Relaxed structures from a DFT study of these cases:
- tricarbonyl(trimethylenemethane)ruthenium adsorbed on a full inhibitor layer of trimethoxy(propyl)silane (bound by Si(nPr)(OMe)3 → SiC5H13O2* + CH2O* + ½ H2; 2.0 per nm²) on bare W(110)
- the reaction Ru(tmm)(CO)3 → Ru(tmm)(CO)2* + CO* (Ru(tmm)(CO)3 = tricarbonyl(trimethylenemethane)ruthenium) at a full inhibitor layer of trimethoxy(propyl)silane (bound by Si(nPr)(OMe)3 → SiC5H13O2* + CH2O* + ½ H2; 2.0 per nm²) on bare W(110)
- the reaction [C5H13O2Si]* + Ru(tmm)(CO)3 → [C5H13O2Si]Ru(tmm)(CO)2* + CO (Ru(tmm)(CO)3 = tricarbonyl(trimethylenemethane)ruthenium) at a full inhibitor layer of trimethoxy(propyl)silane (bound by Si(nPr)(OMe)3 → SiC5H13O2* + CH2O* + ½ H2; 2.0 per nm²) on bare W(110)
- the reaction Ru(tmm)(CO)3 → C7H5O3Ru* + H* (by C-H scission; Ru(tmm)(CO)3 = tricarbonyl(trimethylenemethane)ruthenium) at a full inhibitor layer of trimethoxy(propyl)silane (bound by Si(nPr)(OMe)3 → SiC5H13O2* + CH2O* + ½ H2; 2.0 per nm²) on bare W(110)
- tricarbonyl(trimethylenemethane)ruthenium adsorbed on a full inhibitor layer of trimethoxy(propyl)silane (bound by Si(nPr)(OMe)3 → SiC5H13O2* + CH2O* + ½ H2; 2.0 per nm²), less one molecule per cell, on bare W(110)
- the reaction Ru(tmm)(CO)3 → C7H5O3Ru* + H* (by C-H scission; Ru(tmm)(CO)3 = tricarbonyl(trimethylenemethane)ruthenium) at a full inhibitor layer of trimethoxy(propyl)silane (bound by Si(nPr)(OMe)3 → SiC5H13O2* + CH2O* + ½ H2; 2.0 per nm²), less one molecule per cell, on bare W(110)

They can include metastable forms and reference structures, such as a clean host or a free molecule. Learned potentials proposed many of the starting structures, and made any amorphous part.

A slab (C19H36O9RuSi2W84), relaxed in r2SCAN+rVV10 with the first 42 atoms held:
151
Lattice="12.9382 0 0 -5.9863 11.47 0 0 0 25" pbc="T T F"
W 3.862 0.273 6
W 11.586 0.819 6
W 6.373 1.365 6
W 1.159 1.912 6
W 8.883 2.458 6
W 3.669 3.004 6
W -1.545 3.55 6
W 6.179 4.096 6
W 0.965 4.643 6
W 8.69 5.189 6
W 3.476 5.735 6
W -1.738 6.281 6
W 5.986 6.827 6
W 0.772 7.374 6
W 8.497 7.92 6
W 3.283 8.466 6
W -1.931 9.012 6
W 5.793 9.558 6
W 0.579 10.104 6
W -4.635 10.651 6
W 3.09 11.197 6
W 0 0 8.235
W 7.724 0.546 8.235
W 2.51 1.092 8.235
W 10.235 1.639 8.235
W 5.021 2.185 8.235
W -0.193 2.731 8.235
W 7.531 3.277 8.235
W 2.317 3.823 8.235
W 10.042 4.37 8.235
W 4.828 4.916 8.235
W -0.386 5.462 8.235
W 7.338 6.008 8.235
W 2.124 6.554 8.235
W -3.09 7.101 8.235
W 4.635 7.647 8.235
W -0.579 8.193 8.235
W 7.145 8.739 8.235
W 1.931 9.285 8.235
W -3.283 9.832 8.235
W 4.441 10.378 8.235
W -0.772 10.924 8.235
W 8.85 2.474 10.428
W 6.003 6.819 10.44
W -4.631 10.649 10.42
W 3.863 0.277 10.481
W 11.588 0.823 10.461
W 6.364 1.361 10.479
W 1.148 1.917 10.473
W 3.666 2.991 10.48
W -1.541 3.562 10.502
W 6.164 4.113 10.478
W 0.965 4.647 10.469
W 8.691 5.196 10.485
W 3.485 5.734 10.488
W -1.743 6.287 10.47
W 0.805 7.371 10.466
W 8.5 7.906 10.479
W 3.276 8.467 10.491
W -1.931 9.011 10.462
W 5.784 9.563 10.478
W 0.577 10.117 10.478
W 3.077 11.172 10.471
W 10.153 1.628 12.541
W 7.537 3.264 12.645
W 4.838 4.927 12.64
W 4.622 7.668 12.645
W -0.535 8.185 12.587
W 7.202 8.7 12.607
W -3.319 9.839 12.632
W -5.968 11.442 12.616
W 7.669 0.574 12.657
W 2.423 1.071 12.677
W 4.983 2.163 12.689
W 2.332 3.823 12.681
W 10.085 4.34 12.671
W -0.33 5.509 12.666
W 7.382 5.966 12.74
W -3.055 7.18 12.705
W 1.947 9.347 12.702
W 4.487 10.35 12.715
W -0.809 10.93 12.664
W -0.205 2.709 12.808
W 2.156 6.517 12.77
C 11.599 1.136 13.986
C -1.217 4.377 14.249
C -1.951 8.55 14.336
O -2.062 9.993 14.283
O 5.751 11.27 14.33
O 8.585 6.547 14.394
C 7.446 7.362 14.489
C 7.828 2.016 14.55
H -0.837 8.339 14.576
H 7.714 8.459 14.64
H 7.34 1.031 14.751
Si 3.085 2.747 14.832
H 6.997 2.728 14.763
O -0.569 5.364 14.764
O 2.504 1.095 14.878
O 4.754 2.218 14.908
Si 3.545 7.963 14.858
O 2.482 9.352 14.872
Ru 10.925 2.744 15.026
O 2.334 6.751 14.992
H -2.46 8.155 15.22
H 6.785 7.04 15.294
H 5.242 0.26 15.411
H -4.594 10.972 15.513
C 8.855 2.257 15.603
H 8.602 4.408 15.613
H 9.613 0.24 15.698
C 1.569 0.539 15.804
H 0.624 1.085 15.778
H 0.482 7.205 15.816
H 5.928 9.391 15.824
C 5.095 1.226 15.896
H 0.677 9.421 15.899
H 1.647 10.908 15.924
C 1.689 9.822 15.969
C 9.654 1.225 16.146
C 9.123 3.575 16.074
H 3.753 5.293 16.113
C 1.397 6.675 16.074
H 1.149 5.634 16.243
H 6.001 1.541 16.413
H 5.722 3.856 16.451
C 4.427 8.004 16.53
H 4.291 1.13 16.623
C -1.053 2.932 16.63
C 2.82 3.411 16.581
H 1.772 3.715 16.639
H 5.029 7.088 16.558
C 5.338 9.217 16.728
H 1.994 0.575 16.81
H 4.732 10.121 16.843
C 3.732 4.591 16.95
H 2.153 9.522 16.911
H 1.849 7.106 16.967
H 9.405 3.716 17.111
H 9.964 1.266 17.183
H 2.93 2.61 17.323
C 5.165 4.22 17.316
H 3.735 7.913 17.376
O -0.469 3.082 17.615
H 5.699 5.091 17.704
H 3.285 5.131 17.792
H 6.926 8.204 17.799
C 6.268 9.068 17.925
H 5.194 3.449 18.091
H 6.897 9.953 18.053
H 5.705 8.92 18.85

A slab (C19H36O9RuSi2W84), relaxed in r2SCAN+rVV10 with the first 42 atoms held:
151
Lattice="12.9382 0 0 -5.9863 11.47 0 0 0 25" pbc="T T F"
W 3.862 0.273 6
W 11.586 0.819 6
W 6.373 1.365 6
W 1.159 1.912 6
W 8.883 2.458 6
W 3.669 3.004 6
W -1.545 3.55 6
W 6.179 4.096 6
W 0.965 4.643 6
W 8.69 5.189 6
W 3.476 5.735 6
W -1.738 6.281 6
W 5.986 6.827 6
W 0.772 7.374 6
W 8.497 7.92 6
W 3.283 8.466 6
W -1.931 9.012 6
W 5.793 9.558 6
W 0.579 10.104 6
W -4.635 10.651 6
W 3.09 11.197 6
W 0 0 8.235
W 7.724 0.546 8.235
W 2.51 1.092 8.235
W 10.235 1.639 8.235
W 5.021 2.185 8.235
W -0.193 2.731 8.235
W 7.531 3.277 8.235
W 2.317 3.823 8.235
W 10.042 4.37 8.235
W 4.828 4.916 8.235
W -0.386 5.462 8.235
W 7.338 6.008 8.235
W 2.124 6.554 8.235
W -3.09 7.101 8.235
W 4.635 7.647 8.235
W -0.579 8.193 8.235
W 7.145 8.739 8.235
W 1.931 9.285 8.235
W -3.283 9.832 8.235
W 4.441 10.378 8.235
W -0.772 10.924 8.235
W 8.856 2.471 10.423
W 6.005 6.822 10.435
W -4.626 10.648 10.421
W 3.864 0.275 10.481
W 11.591 0.828 10.479
W 6.361 1.359 10.465
W 1.149 1.915 10.472
W 3.666 2.989 10.478
W -1.548 3.548 10.523
W 6.155 4.116 10.462
W 0.963 4.644 10.466
W 8.695 5.191 10.487
W 3.485 5.736 10.488
W -1.74 6.286 10.467
W 0.808 7.369 10.466
W 8.5 7.907 10.477
W 3.276 8.468 10.489
W -1.931 9.008 10.462
W 5.783 9.57 10.484
W 0.572 10.108 10.469
W 3.089 11.19 10.493
W 7.64 0.496 12.626
W 10.048 1.676 12.65
W 7.531 3.286 12.591
W 4.836 4.934 12.627
W 4.633 7.666 12.643
W -0.532 8.185 12.586
W 7.208 8.698 12.607
W -3.316 9.835 12.636
W -5.945 11.439 12.614
W 2.444 1.075 12.679
W 5.005 2.166 12.687
W 2.335 3.816 12.67
W 10.109 4.387 12.685
W -0.319 5.509 12.665
W 7.391 5.977 12.739
W -3.056 7.178 12.712
W 1.953 9.315 12.715
W 4.485 10.351 12.715
W -0.81 10.928 12.667
W -0.226 2.697 12.806
W 2.164 6.514 12.766
C 11.608 1.155 13.989
C 8.248 1.903 14.342
C -1.161 4.37 14.26
C -1.948 8.553 14.338
O -2.056 9.996 14.287
O 5.763 11.274 14.295
H 7.462 2.769 14.445
O 8.582 6.546 14.403
C 7.443 7.36 14.496
H 7.588 0.988 14.571
H -0.829 8.342 14.569
H 7.709 8.455 14.652
Si 3.061 2.758 14.827
O -0.516 5.377 14.752
O 2.576 1.075 14.876
O 4.767 2.362 14.874
Si 3.579 7.928 14.865
O 2.52 9.325 14.872
O 2.371 6.715 15.01
Ru 11.036 2.746 15.11
H -2.447 8.159 15.229
H 6.776 7.034 15.293
H 5.287 0.467 15.55
H -4.539 10.943 15.461
C 9.03 2.149 15.593
H 8.645 4.287 15.601
H 9.867 0.167 15.758
C 1.656 0.488 15.802
H 0.723 1.055 15.837
H 0.529 7.24 15.817
H 5.94 9.383 15.829
C 5.273 1.501 15.903
H 0.722 9.475 15.902
H 1.751 10.922 15.914
C 1.75 9.835 15.968
C 9.178 3.479 16.09
C 1.428 6.689 16.089
C 9.822 1.151 16.203
H 6.279 1.829 16.168
H 3.764 5.257 16.331
H 1.149 5.659 16.28
C 4.465 7.964 16.536
C 2.772 3.371 16.587
H 1.764 3.784 16.644
H 5.061 7.042 16.556
C -0.957 3 16.701
C 5.383 9.17 16.746
H 2.119 0.456 16.791
H 4.637 1.572 16.787
H 4.811 4.008 16.947
H 2.202 9.523 16.911
H 4.778 10.064 16.923
C 3.798 4.416 17.028
H 1.888 7.125 16.976
H 9.378 3.613 17.146
H 10.035 1.218 17.263
H 2.774 2.527 17.289
H 3.775 7.869 17.383
O -0.412 3.177 17.706
H 7.013 8.125 17.722
C 6.355 8.979 17.904
H 6.983 9.862 18.047
C 3.563 4.899 18.454
H 2.561 5.319 18.566
H 4.288 5.664 18.745
H 5.823 8.791 18.84
H 3.647 4.071 19.163

A slab (C12H30O6Si2W84), relaxed in r2SCAN+rVV10 with the first 42 atoms held:
134
Lattice="12.9382 0 0 -5.9863 11.47 0 0 0 27.5" pbc="T T F"
W 3.862 0.273 6
W 11.586 0.819 6
W 6.373 1.365 6
W 1.159 1.912 6
W 8.883 2.458 6
W 3.669 3.004 6
W -1.545 3.55 6
W 6.179 4.096 6
W 0.965 4.643 6
W 8.69 5.189 6
W 3.476 5.735 6
W -1.738 6.281 6
W 5.986 6.827 6
W 0.772 7.374 6
W 8.497 7.92 6
W 3.283 8.466 6
W -1.931 9.012 6
W 5.793 9.558 6
W 0.579 10.104 6
W -4.635 10.651 6
W 3.09 11.197 6
W 0 0 8.235
W 7.724 0.546 8.235
W 2.51 1.092 8.235
W 10.235 1.639 8.235
W 5.021 2.185 8.235
W -0.193 2.731 8.235
W 7.531 3.277 8.235
W 2.317 3.823 8.235
W 10.042 4.37 8.235
W 4.828 4.916 8.235
W -0.386 5.462 8.235
W 7.338 6.008 8.235
W 2.124 6.554 8.235
W -3.09 7.101 8.235
W 4.635 7.647 8.235
W -0.579 8.193 8.235
W 7.145 8.739 8.235
W 1.931 9.285 8.235
W -3.283 9.832 8.235
W 4.441 10.378 8.235
W -0.772 10.924 8.235
W 6.01 6.815 10.448
W 3.864 0.279 10.497
W 11.578 0.816 10.466
W 6.374 1.355 10.471
W 1.155 1.927 10.471
W 8.882 2.452 10.462
W 3.677 2.993 10.479
W -1.548 3.545 10.476
W 6.18 4.102 10.486
W 0.962 4.663 10.453
W 8.707 5.196 10.492
W 3.485 5.729 10.485
W -1.737 6.29 10.466
W 0.803 7.373 10.453
W 8.495 7.912 10.491
W 3.269 8.455 10.477
W -1.941 9.009 10.474
W 5.783 9.554 10.463
W 0.563 10.107 10.474
W -4.647 10.66 10.455
W 3.084 11.185 10.475
W 7.719 0.556 12.61
W 10.229 1.615 12.644
W -0.202 2.724 12.632
W 7.576 3.259 12.613
W 10.072 4.347 12.601
W 4.832 4.93 12.644
W -0.378 5.432 12.603
W 4.594 7.661 12.642
W -0.548 8.136 12.597
W 7.172 8.755 12.645
W 4.463 10.387 12.631
W 6.934 11.467 12.603
W 2.444 1.093 12.704
W 5.041 2.171 12.713
W 2.336 3.826 12.68
W 7.361 5.994 12.744
W 2.124 6.512 12.742
W -3.047 7.163 12.746
W 1.914 9.316 12.683
W -3.321 9.835 12.657
W -0.794 10.932 12.668
O -2.045 10.024 14.29
O 8.553 6.565 14.409
C -1.941 8.58 14.359
C 7.415 7.377 14.503
H -0.825 8.375 14.585
H 7.681 8.478 14.658
Si 3.097 2.792 14.828
Si 3.469 7.952 14.831
O 2.322 9.268 14.822
O 2.562 1.115 14.909
O 4.793 2.379 14.864
O 2.298 6.676 14.958
H 6.751 7.057 15.306
H -2.441 8.2 15.255
H -4.668 11.078 15.504
H 0.599 1.233 15.607
H 6.456 1.514 15.67
H 0.625 5.737 15.667
H 5.731 9.528 15.721
H 2.162 11.104 15.733
H 4.975 0.512 15.756
C 1.516 0.65 15.762
H 0.6 7.51 15.824
H 0.694 10.092 15.764
C 5.38 1.523 15.851
C 1.228 6.618 15.897
C 1.783 10.084 15.857
H 3.709 5.361 16.299
C 4.3 8.12 16.519
C 2.85 3.415 16.597
H 4.956 7.249 16.632
C 5.132 9.402 16.632
H 1.822 3.774 16.718
H 4.471 10.276 16.658
H 1.837 0.722 16.804
H 5.169 1.923 16.845
H 4.87 4.167 16.801
H 2.077 9.692 16.832
H 1.641 6.536 16.906
C 3.846 4.514 16.975
H 2.961 2.568 17.287
H 3.579 8.053 17.346
H 6.757 8.584 17.807
C 6.047 9.415 17.85
H 6.62 10.343 17.91
C 3.708 4.964 18.425
H 2.699 5.332 18.631
H 4.413 5.763 18.668
H 5.477 9.313 18.777
H 3.895 4.133 19.11

A slab (C12H30O6Si2W84), relaxed in r2SCAN+rVV10 with the first 42 atoms held:
134
Lattice="12.9382 0 0 -5.9863 11.47 0 0 0 27.5" pbc="T T F"
W 3.862 0.273 6
W 11.586 0.819 6
W 6.373 1.365 6
W 1.159 1.912 6
W 8.883 2.458 6
W 3.669 3.004 6
W -1.545 3.55 6
W 6.179 4.096 6
W 0.965 4.643 6
W 8.69 5.189 6
W 3.476 5.735 6
W -1.738 6.281 6
W 5.986 6.827 6
W 0.772 7.374 6
W 8.497 7.92 6
W 3.283 8.466 6
W -1.931 9.012 6
W 5.793 9.558 6
W 0.579 10.104 6
W -4.635 10.651 6
W 3.09 11.197 6
W 0 0 8.235
W 7.724 0.546 8.235
W 2.51 1.092 8.235
W 10.235 1.639 8.235
W 5.021 2.185 8.235
W -0.193 2.731 8.235
W 7.531 3.277 8.235
W 2.317 3.823 8.235
W 10.042 4.37 8.235
W 4.828 4.916 8.235
W -0.386 5.462 8.235
W 7.338 6.008 8.235
W 2.124 6.554 8.235
W -3.09 7.101 8.235
W 4.635 7.647 8.235
W -0.579 8.193 8.235
W 7.145 8.739 8.235
W 1.931 9.285 8.235
W -3.283 9.832 8.235
W 4.441 10.378 8.235
W -0.772 10.924 8.235
W 6.01 6.815 10.448
W 3.864 0.279 10.496
W 11.578 0.816 10.467
W 6.374 1.355 10.47
W 1.155 1.926 10.471
W 8.882 2.452 10.461
W 3.677 2.992 10.48
W -1.548 3.545 10.476
W 6.18 4.102 10.485
W 0.961 4.664 10.453
W 8.707 5.196 10.492
W 3.485 5.73 10.484
W -1.737 6.29 10.466
W 0.802 7.373 10.453
W 8.495 7.912 10.49
W 3.268 8.455 10.477
W -1.942 9.009 10.474
W 5.784 9.555 10.463
W 0.563 10.108 10.473
W -4.647 10.659 10.454
W 3.084 11.185 10.476
W 7.718 0.556 12.611
W 10.229 1.614 12.644
W -0.202 2.723 12.632
W 7.575 3.259 12.613
W 10.071 4.348 12.6
W 4.83 4.93 12.644
W -0.378 5.431 12.603
W 4.595 7.661 12.642
W -0.547 8.135 12.597
W 7.172 8.756 12.645
W 4.463 10.387 12.632
W 6.934 11.466 12.604
W 2.445 1.091 12.704
W 5.042 2.171 12.712
W 2.336 3.825 12.679
W 7.361 5.995 12.744
W 2.125 6.511 12.742
W -3.047 7.164 12.746
W 1.915 9.318 12.68
W -3.32 9.835 12.656
W -0.794 10.931 12.667
O -2.042 10.023 14.29
O 8.552 6.565 14.41
C -1.941 8.578 14.358
C 7.414 7.378 14.503
H -0.825 8.37 14.585
H 7.683 8.478 14.656
Si 3.104 2.794 14.825
Si 3.468 7.954 14.83
O 2.325 9.273 14.819
O 2.566 1.118 14.904
O 4.798 2.373 14.864
O 2.297 6.679 14.96
H 6.752 7.06 15.309
H -2.442 8.201 15.254
H -4.643 11.065 15.505
H 0.604 1.212 15.607
H 6.454 1.493 15.671
H 0.617 5.748 15.66
H 5.735 9.528 15.722
H 2.182 11.112 15.731
H 4.963 0.508 15.763
C 1.527 0.64 15.761
H 0.595 7.521 15.813
H 0.705 10.117 15.753
C 5.38 1.515 15.853
C 1.221 6.628 15.894
C 1.793 10.096 15.852
H 3.725 5.363 16.284
C 4.3 8.12 16.517
C 2.861 3.422 16.593
H 4.955 7.248 16.628
C 5.134 9.401 16.632
H 1.835 3.783 16.713
H 4.475 10.275 16.661
H 1.851 0.718 16.801
H 5.173 1.92 16.846
H 4.882 4.17 16.795
H 2.078 9.699 16.828
H 1.626 6.55 16.905
C 3.859 4.521 16.966
H 2.971 2.576 17.284
H 3.581 8.053 17.345
H 6.761 8.58 17.804
C 6.049 9.409 17.851
H 6.62 10.338 17.915
C 3.722 4.982 18.412
H 2.717 5.361 18.614
H 4.434 5.776 18.651
H 5.478 9.302 18.777
H 3.899 4.154 19.104

A slab (C19H36O9RuSi2W84), relaxed in r2SCAN+rVV10 with the first 42 atoms held:
151
Lattice="12.9382 0 0 -5.9863 11.47 0 0 0 25" pbc="T T F"
W 3.862 0.273 6
W 11.586 0.819 6
W 6.373 1.365 6
W 1.159 1.912 6
W 8.883 2.458 6
W 3.669 3.004 6
W -1.545 3.55 6
W 6.179 4.096 6
W 0.965 4.643 6
W 8.69 5.189 6
W 3.476 5.735 6
W -1.738 6.281 6
W 5.986 6.827 6
W 0.772 7.374 6
W 8.497 7.92 6
W 3.283 8.466 6
W -1.931 9.012 6
W 5.793 9.558 6
W 0.579 10.104 6
W -4.635 10.651 6
W 3.09 11.197 6
W 0 0 8.235
W 7.724 0.546 8.235
W 2.51 1.092 8.235
W 10.235 1.639 8.235
W 5.021 2.185 8.235
W -0.193 2.731 8.235
W 7.531 3.277 8.235
W 2.317 3.823 8.235
W 10.042 4.37 8.235
W 4.828 4.916 8.235
W -0.386 5.462 8.235
W 7.338 6.008 8.235
W 2.124 6.554 8.235
W -3.09 7.101 8.235
W 4.635 7.647 8.235
W -0.579 8.193 8.235
W 7.145 8.739 8.235
W 1.931 9.285 8.235
W -3.283 9.832 8.235
W 4.441 10.378 8.235
W -0.772 10.924 8.235
W 8.854 2.472 10.43
W 6.004 6.823 10.434
W -4.632 10.649 10.423
W 3.859 0.275 10.483
W 11.597 0.831 10.466
W 6.354 1.369 10.476
W 1.151 1.916 10.475
W 3.668 2.992 10.491
W -1.542 3.552 10.516
W 6.16 4.12 10.464
W 0.971 4.643 10.473
W 8.694 5.192 10.488
W 3.479 5.739 10.484
W -1.736 6.288 10.463
W 0.807 7.37 10.465
W 8.497 7.908 10.476
W 3.276 8.468 10.487
W -1.934 9.009 10.461
W 5.78 9.569 10.481
W 0.567 10.107 10.466
W 3.088 11.185 10.483
W 7.634 0.478 12.626
W 10.087 1.644 12.607
W 7.54 3.273 12.646
W 4.848 4.944 12.635
W 4.635 7.672 12.642
W -0.532 8.178 12.586
W 7.202 8.713 12.607
W -3.325 9.837 12.631
W 6.956 11.449 12.617
W 2.426 1.071 12.681
W 4.999 2.145 12.713
W 2.335 3.799 12.695
W 10.115 4.39 12.67
W -0.318 5.51 12.664
W 7.407 6 12.742
W -3.054 7.175 12.709
W 1.951 9.319 12.711
W 4.486 10.346 12.713
W -0.821 10.915 12.666
W -0.225 2.706 12.817
W 2.171 6.505 12.758
H 5.914 3.637 13.606
C 11.602 1.159 14.021
C 8.35 1.924 14.132
C -1.191 4.385 14.252
C -1.951 8.527 14.336
O -2.064 9.971 14.281
O 5.744 11.284 14.33
H 7.717 0.953 14.426
O 8.573 6.565 14.413
C 7.439 7.384 14.497
H -0.831 8.325 14.572
H 7.711 8.48 14.646
O -0.527 5.371 14.756
O 2.498 1.039 14.893
O 4.732 2.162 14.903
Si 3.075 2.684 14.862
Si 3.576 7.939 14.865
O 2.516 9.333 14.86
O 2.367 6.727 14.995
Ru 10.964 2.765 15.081
H -2.447 8.135 15.229
H 6.765 7.064 15.292
H 8.571 4.383 15.385
H 5.062 0.201 15.505
C 8.917 2.241 15.462
H -4.638 10.934 15.508
H 9.733 0.261 15.788
C 1.57 0.483 15.828
H 0.643 1.062 15.849
H 0.516 7.193 15.817
H 5.932 9.39 15.821
C 5.218 1.22 15.863
C 9.054 3.58 15.927
H 0.724 9.417 15.91
H 1.673 10.915 15.86
H 6.28 1.416 16.018
C 1.732 9.833 15.952
H 3.748 5.24 16.119
C 1.43 6.663 16.079
C 9.66 1.266 16.184
H 1.181 5.623 16.258
H 5.73 3.799 16.444
C 4.449 7.989 16.541
C 2.83 3.355 16.608
H 5.046 7.07 16.576
C -1.059 3.057 16.684
H 1.782 3.653 16.685
C 5.364 9.2 16.736
H 2.03 0.469 16.818
H 4.691 1.358 16.808
H 2.213 9.571 16.896
H 4.759 10.101 16.882
H 9.204 3.742 16.988
C 3.743 4.541 16.959
H 1.884 7.1 16.968
H 9.787 1.377 17.254
H 2.958 2.551 17.344
C 5.184 4.182 17.307
H 3.754 7.905 17.386
O -0.49 3.258 17.671
H 5.72 5.065 17.666
H 3.304 5.082 17.804
H 6.979 8.173 17.754
C 6.323 9.035 17.909
H 6.953 9.918 18.035
H 5.229 3.432 18.101
H 5.782 8.872 18.844
